Relaxed structures from a DFT study of the (31-43) twin boundary in WC-type WC

They can include metastable forms and reference structures, such as a clean host or a free molecule. Learned potentials proposed many of the starting structures, and made any amorphous part.

One form of the boundary (42 C and 42 W atoms), relaxed in r2SCAN:
84
Lattice="4.0651 0 0 -1.1523 9.114 0 0 0 24.1055" pbc="T T T"
C 2.996 7.606 0.098
C 3.107 1.139 0.636
W 0.959 8.296 0.559
W 1.07 1.835 1.097
C 2.059 3.809 1.189
W 0.027 4.517 1.662
C 1.024 6.476 1.787
W 3.045 7.179 2.27
C 1.125 0.006 2.354
W 3.16 0.686 2.799
C 0.077 2.671 2.842
W 2.099 3.369 3.31
C 3.114 5.351 3.45
W 1.093 6.028 3.968
C 2.072 8.032 4.037
C 2.142 1.569 4.471
W 0.05 8.685 4.585
W 0.098 2.201 4.94
C 1.087 4.15 5.042
W 3.167 4.897 5.553
C 0.208 6.839 5.893
C 0.986 0.768 6.479
W 2.071 2.702 6.507
W 3.087 0.13 6.955
C 1.047 7.282 7.014
C 2.098 4.568 7.614
W 2.999 6.537 7.576
W -0.011 3.848 8.141
C 3.047 1.884 8.245
W 1.012 1.203 8.686
C 2.893 8.375 8.729
W 0.892 7.669 9.197
C -0.078 5.683 9.324
W 1.967 5 9.778
C 0.976 3.029 9.899
C 1.996 0.378 10.45
W 3.002 2.334 10.378
W 2.881 8.799 10.914
C 1.893 6.837 10.993
W -0.134 6.14 11.472
C 2.944 4.175 11.57
W 0.911 3.47 12.049
C -0.083 1.508 12.151
W 1.953 0.818 12.612
C -0.195 7.975 12.689
C 0.854 5.305 13.241
W 1.842 7.279 13.15
W 2.886 4.597 13.715
C 1.889 2.638 13.84
W -0.133 1.935 14.323
C 1.788 9.108 14.407
C 2.836 6.443 14.894
W -0.247 8.428 14.852
W 0.814 5.745 15.363
C -0.201 3.763 15.503
W 1.82 3.086 16.021
C 0.84 1.082 16.089
C 0.771 7.545 16.524
W 2.863 0.429 16.638
W 2.814 6.913 16.993
C 1.826 4.964 17.095
W -0.254 4.218 17.606
C 2.704 2.275 17.946
C 1.927 8.347 18.531
W 0.842 6.412 18.56
W -0.175 8.984 19.008
C 1.865 1.832 19.066
W -0.086 2.577 19.629
C 0.815 4.546 19.666
W 2.923 5.266 20.194
C -0.134 7.23 20.298
W 1.9 7.911 20.739
C 0.02 0.739 20.781
W 2.02 1.445 21.249
C 2.991 3.431 21.377
W 0.946 4.114 21.831
C 1.937 6.085 21.952
W -0.089 6.78 22.431
C 0.917 8.736 22.502
W 0.032 0.315 22.966
C 1.019 2.277 23.046
W 3.047 2.974 23.524
C -0.031 4.939 23.622
W 2.002 5.644 24.102

One form of the boundary (88 C and 88 W atoms), relaxed in r2SCAN:
176
Lattice="8.1301 0 0 2.9128 9.114 0 0 0 25.2692" pbc="T T T"
W 5.54 6.911 0.245
W 9.605 6.912 0.249
C 6.53 8.865 0.338
C 10.597 8.868 0.339
W 1.581 0.444 0.813
W 5.644 0.446 0.802
C 2.573 2.394 0.909
C 6.639 2.402 0.89
W 4.597 3.099 1.363
W 8.676 3.099 1.361
C 5.591 5.078 1.446
C 9.655 5.074 1.46
W 3.558 5.782 1.925
W 7.63 5.786 1.917
C 4.56 7.738 2.031
C 8.623 7.741 2.03
W 6.579 8.448 2.513
W 10.642 8.437 2.505
C 0.599 1.262 2.63
C 4.643 1.272 2.602
W 6.685 1.95 3.038
W 2.621 1.943 3.093
C 3.602 3.93 3.114
C 7.693 3.941 3.073
W 1.566 4.624 3.6
W 5.635 4.645 3.564
C 2.57 6.603 3.703
C 6.659 6.624 3.688
C 6.736 0.169 4.25
W 4.636 7.3 4.205
W 8.691 7.312 4.211
C 2.711 0.164 4.288
C 5.667 2.844 4.732
W 0.599 0.768 4.825
W 4.735 0.848 4.829
C 1.594 2.666 5.056
W 7.656 3.456 5.127
W 3.645 3.488 5.2
C 4.626 5.444 5.298
C 8.689 5.46 5.308
W 2.643 6.196 5.823
W 6.684 6.254 5.798
C 3.753 8.093 6.121
C 7.81 8.158 6.139
W 5.646 4.088 6.74
C 4.566 2.057 6.767
W 1.508 4.074 6.788
W 6.606 1.469 7.246
W 2.609 1.559 7.166
C 4.559 8.721 7.175
C 7.645 3.336 7.262
C 8.653 8.605 7.257
W 6.537 7.931 7.838
W 10.604 7.934 7.821
C 5.638 5.954 7.885
C 9.702 5.962 7.907
W 3.529 5.241 8.422
W 7.591 5.282 8.446
C 2.531 3.282 8.515
C 6.606 3.282 8.534
C 3.538 0.654 8.998
C 7.608 0.662 8.984
W 4.556 2.593 8.952
W 8.653 2.582 9.013
W 4.445 9.069 9.445
W 8.502 9.055 9.465
C 3.467 7.084 9.585
C 7.533 7.1 9.608
W 5.511 6.405 10.051
W 9.585 6.405 10.057
C 4.535 4.422 10.167
C 8.594 4.428 10.191
C 1.504 1.752 10.742
C 5.552 1.771 10.714
W 2.496 3.731 10.651
W 6.558 3.735 10.657
W 3.523 1.072 11.183
W 7.584 1.071 11.189
C 5.444 8.234 11.265
C 9.51 8.24 11.272
W 3.421 7.54 11.744
C 2.431 5.576 11.843
C 6.493 5.577 11.846
W 7.484 7.539 11.754
W 4.464 4.875 12.318
W 8.531 4.875 12.325
C 3.473 2.9 12.41
C 7.537 2.897 12.416
W 1.438 2.202 12.884
W 5.503 2.203 12.88
C 0.445 0.246 12.974
C 4.513 0.249 12.973
W 5.399 8.669 13.436
W 9.462 8.67 13.447
C 4.404 6.712 13.525
C 8.47 6.72 13.543
W 2.367 6.015 13.996
W 6.446 6.015 13.998
C 1.388 4.04 14.095
C 5.452 4.036 14.08
W 3.413 3.328 14.551
W 7.485 3.332 14.559
C 2.42 1.373 14.664
C 6.482 1.376 14.665
W 0.401 0.677 15.14
W 4.464 0.667 15.148
C 6.4 7.842 15.237
C 10.444 7.852 15.264
C 3.35 5.173 15.708
C 7.44 5.184 15.748
W 4.358 7.164 15.672
W 8.422 7.171 15.727
W 5.408 4.469 16.199
W 9.477 4.49 16.234
C 4.384 2.49 16.323
C 8.473 2.511 16.337
W 2.352 1.802 16.846
W 6.407 1.814 16.839
C 4.307 8.945 16.884
C 8.332 8.95 16.923
C 5.376 6.27 17.367
W 6.308 8.266 17.464
W 10.444 8.346 17.46
C 9.449 6.448 17.69
W 7.398 5.626 17.835
W 3.387 5.658 17.761
C 2.354 3.655 17.942
C 6.417 3.67 17.933
W 4.359 2.86 18.432
W 8.4 2.918 18.457
C 3.233 0.956 18.773
C 7.29 1.021 18.756
W 5.396 5.026 19.375
W 9.535 5.04 19.423
C 6.477 7.057 19.401
C 6.484 0.393 19.81
W 8.434 7.555 19.8
C 2.39 0.509 19.891
C 3.398 5.778 19.896
W 4.437 7.645 19.88
W 0.439 1.18 20.456
W 4.506 1.183 20.472
C 1.341 3.152 20.542
C 5.405 3.16 20.52
W 3.452 3.832 21.08
W 7.514 3.873 21.057
C 8.512 5.832 21.149
C 4.437 5.832 21.168
W 2.39 6.533 21.648
W 6.487 6.521 21.587
C 3.435 8.452 21.619
C 7.505 8.46 21.633
W 6.598 0.045 22.079
W 2.541 0.059 22.099
C 3.51 2.014 22.243
C 7.576 2.03 22.219
W 1.458 2.709 22.691
W 5.532 2.709 22.685
C 2.449 4.686 22.826
C 6.508 4.692 22.802
W 4.485 5.379 23.292
W 8.547 5.383 23.286
C 5.491 7.343 23.349
C 9.539 7.362 23.376
W 3.458 8.043 23.824
W 7.52 8.042 23.818
C 1.532 0.874 23.907
C 5.599 0.88 23.899
W 3.559 1.575 24.389
W 7.622 1.574 24.378
C 4.55 3.537 24.481
C 8.612 3.538 24.477
W 2.512 4.239 24.959
W 6.578 4.239 24.952
C 7.57 6.214 25.044
C 3.506 6.217 25.051

One form of the boundary (44 C and 44 W atoms), relaxed in r2SCAN:
88
Lattice="4.0651 0 0 -1.1523 9.114 0 0 0 25.4772" pbc="T T T"
C 1.03 0.962 0.014
W 3.06 1.662 0.491
C -0.005 3.612 0.609
W 2.029 4.308 1.075
C 3.025 6.259 1.159
W 0.99 6.959 1.605
C 1.965 8.941 1.671
W 1.076 0.534 2.158
C 2.077 2.483 2.308
W 0.05 3.177 2.777
C 1.059 5.121 2.886
W 3.088 5.8 3.335
C -0.022 7.81 3.308
W 2.014 8.509 3.803
C 0.087 1.367 3.897
W 2.093 2.013 4.464
C 3.142 3.981 4.641
C 2.023 6.73 5.03
W 1.123 4.797 5.083
W -0.008 7.411 5.399
C 2.267 0.184 5.546
W -0.14 2.918 6.443
C 3.045 0.981 6.506
W 1.014 0.348 7.162
C -0.943 7.493 7.259
C 0.109 4.698 7.636
W 1.048 6.676 7.621
W 2.045 4.06 8.164
C 0.991 2.161 8.268
W 3.026 1.423 8.753
C 0.931 8.55 8.849
W 2.993 7.853 9.302
C 2.011 5.86 9.392
W -0.027 5.184 9.835
C 3.007 3.247 9.954
W 0.977 2.546 10.431
C -0.002 0.583 10.515
W 0.886 8.99 10.99
C -0.092 7.017 11.077
W 1.936 6.321 11.55
C 0.933 4.373 11.642
W 2.966 3.678 12.117
C 1.98 1.715 12.201
W -0.051 1.014 12.665
C 1.883 8.152 12.753
W -0.148 7.453 13.229
C 2.918 5.502 13.348
W 0.884 4.806 13.813
C -0.112 2.855 13.898
W 1.923 2.155 14.343
C 0.948 0.173 14.409
W 1.837 8.58 14.897
C 0.836 6.631 15.046
W 2.863 5.937 15.516
C 1.854 3.993 15.624
C 2.935 1.304 16.047
W -0.175 3.314 16.074
W 0.899 0.605 16.542
C 2.826 7.748 16.635
W 0.82 7.101 17.203
C -0.229 5.133 17.379
C 0.89 2.384 17.768
W 1.79 4.317 17.822
W 2.921 1.703 18.138
C 0.646 8.93 18.284
W 3.053 6.196 19.181
C -0.133 8.133 19.245
W 1.899 8.766 19.901
C 3.856 1.621 19.997
W 1.865 2.439 20.359
C 2.804 4.416 20.375
W 0.867 5.054 20.903
C 1.922 6.953 21.006
W -0.113 7.691 21.492
C 1.982 0.564 21.587
W -0.08 1.261 22.04
C 0.902 3.254 22.131
W 2.94 3.93 22.574
C -0.095 5.867 22.693
W 1.936 6.568 23.169
C 2.915 8.531 23.254
W 2.027 0.124 23.729
C 3.005 2.097 23.816
W 0.977 2.793 24.289
C 1.98 4.741 24.381
W -0.054 5.436 24.855
C 0.932 7.399 24.939
W 2.964 8.1 25.404

One form of the boundary (44 C and 44 W atoms), relaxed in r2SCAN:
88
Lattice="4.0651 0 0 -1.1523 9.114 0 0 0 25.6831" pbc="T T T"
C -0.157 8.419 0.032
W 3.029 0.006 0.501
C -0.046 1.976 0.575
W 1.982 2.671 1.032
C 2.975 4.623 1.131
W 0.933 5.319 1.596
C 1.932 7.278 1.706
W -0.1 7.982 2.178
C 2.041 0.84 2.275
W 0.002 1.557 2.741
C 1.015 3.51 2.795
W 3.024 4.195 3.306
C -0.054 6.139 3.39
W 1.979 6.795 3.852
C -1.086 8.863 3.916
W 2.092 0.435 4.425
C 3.072 2.391 4.487
W 1.045 3.115 4.943
C 2.074 5.037 5.084
C 1.039 7.715 5.594
W 0.059 5.638 5.682
W -0.975 8.176 5.88
C 0.294 3.799 6.996
W 1.093 1.834 7.248
C 0.144 0.047 7.537
C 0.092 6.468 7.769
W 1.047 8.393 7.754
C 1.146 3.791 8.245
W 2.09 5.745 8.186
W 3.167 3.04 8.79
C 2.165 1.102 8.977
W 0.092 0.401 9.506
C 2.013 7.497 9.481
W 0.001 6.829 9.914
C 3.057 4.884 9.971
W 1.041 4.19 10.468
C 0.043 2.256 10.622
W 2.083 1.537 11.108
C -0.051 8.661 11.201
C 0.983 5.999 11.704
W 1.97 7.962 11.654
W 3.018 5.314 12.175
C 2.021 3.37 12.278
W -0.004 2.669 12.766
C 3.069 0.695 12.873
W -0.116 9.108 13.343
C 2.959 7.138 13.417
W 0.931 6.443 13.873
C -0.063 4.491 13.972
W 1.98 3.795 14.438
C 0.981 1.836 14.547
W 3.013 1.132 15.019
C 0.871 8.274 15.117
C 1.897 5.604 15.636
W 2.911 7.557 15.583
W -0.111 4.919 16.148
C 2.967 2.976 16.232
W 0.934 2.319 16.693
C 3.999 0.251 16.758
C -0.159 6.723 17.329
W 0.821 8.679 17.266
W 1.868 5.999 17.784
C 0.839 4.078 17.926
C 1.874 1.399 18.436
W 2.853 3.476 18.523
W 3.888 0.938 18.722
C 2.619 5.315 19.837
W 1.82 7.28 20.09
C 2.769 9.067 20.379
W 1.865 0.721 20.596
C 2.821 2.646 20.611
W 0.823 3.369 21.027
C 1.767 5.323 21.086
W -0.254 6.074 21.632
C 0.748 8.012 21.819
C 0.9 1.617 22.323
W 2.821 8.713 22.348
W 2.912 2.285 22.756
C -0.144 4.23 22.812
W 1.872 4.924 23.309
C 2.87 6.858 23.463
W 0.83 7.577 23.95
C 2.964 0.453 24.043
W 0.943 1.152 24.496
C 1.93 3.115 24.546
W -0.105 3.8 25.016
C 0.891 5.744 25.12
W 2.917 6.445 25.607

The cleaved cell (42 C and 42 W atoms), relaxed in r2SCAN:
84
Lattice="4.0651 0 0 -1.1523 9.114 0 0 0 37.1055" pbc="T T F"
C 1.059 0.878 7.013
W 1.902 2.705 7.074
W 3.057 0.093 7.481
C 1.09 7.298 7.582
W 2.992 6.532 8.034
C 2.101 4.554 8.132
W 0.011 3.857 8.602
C 3.013 1.922 8.676
W 1.009 1.195 9.158
C 2.924 8.348 9.23
W 0.918 7.657 9.688
C -0.081 5.709 9.781
W 1.971 4.998 10.254
C 0.953 3.038 10.376
C 2.013 0.378 10.931
W 2.993 2.334 10.851
W 2.887 8.794 11.401
C 1.908 6.837 11.476
W -0.128 6.133 11.949
C 2.947 4.169 12.046
W 0.91 3.465 12.525
C -0.079 1.507 12.628
W 1.96 0.814 13.09
C -0.186 7.968 13.169
W 1.851 7.272 13.629
C 0.859 5.298 13.72
W 2.889 4.591 14.193
C 1.894 2.634 14.318
W -0.127 1.93 14.802
C 1.795 9.103 14.884
W -0.24 8.421 15.33
C 2.842 6.437 15.373
W 0.82 5.739 15.841
C -0.194 3.757 15.981
W 1.827 3.081 16.499
C 0.849 1.077 16.566
C 0.779 7.539 17.001
W 2.873 0.423 17.114
W 2.822 6.909 17.471
C 1.833 4.958 17.573
W -0.247 4.214 18.085
C 2.717 2.266 18.424
W 0.85 6.41 19.037
C 1.934 8.344 19.011
C 1.875 1.83 19.547
W -0.166 8.982 19.487
W -0.077 2.576 20.108
C 0.824 4.544 20.146
W 2.933 5.262 20.673
C -0.125 7.228 20.775
W 1.91 7.908 21.216
C 0.028 0.737 21.262
W 2.03 1.445 21.728
C 3.001 3.428 21.86
W 0.956 4.11 22.311
C 1.946 6.082 22.43
W -0.08 6.777 22.905
C 0.923 8.736 22.978
W 0.043 0.318 23.444
C 1.031 2.277 23.533
W 3.06 2.972 24.01
C -0.019 4.933 24.104
W 2.012 5.634 24.576
C 2.998 7.607 24.664
W 0.964 8.298 25.13
C 3.117 1.142 25.232
W 1.085 1.837 25.697
C 2.072 3.798 25.794
W 0.042 4.502 26.26
C 1.027 6.467 26.349
W 3.04 7.176 26.81
C 1.13 0.004 26.933
W 3.159 0.703 27.394
C 0.101 2.673 27.499
W 2.124 3.367 27.948
C 3.118 5.325 28.034
W 1.078 6.054 28.506
C 2.07 8.02 28.536
W 0.016 8.667 29.063
C 2.194 1.544 29.2
W 0.176 2.226 29.53
C 1.094 4.223 29.745
W 3.235 4.988 30.093
C -0.236 6.85 30.087
